Relaxed crystal structures

V2C (P-31m), relaxed in r2SCAN:
{"group": "P-31m", "cell": {"a": 4.994, "c": 4.501}, "sites": [["V", "6k", 0.3418, 0, 0.2439], ["C", "1a", 0, 0, 0], ["C", "2d", "1/3", "2/3", 0.5]]}

Cr2C (P-31m), relaxed in r2SCAN:
{"group": "P-31m", "cell": {"a": 4.916, "c": 4.487}, "sites": [["Cr", "6k", 0.3491, 0, 0.2347], ["C", "1a", 0, 0, 0], ["C", "2d", "1/3", "2/3", 0.5]]}

Cr2C (P-31m), relaxed in PBEsol:
{"group": "P-31m", "cell": {"a": 4.792, "c": 4.325}, "sites": [["Cr", "6k", 0.3381, 0, 0.245], ["C", "1a", 0, 0, 0], ["C", "2d", "1/3", "2/3", 0.5]]}
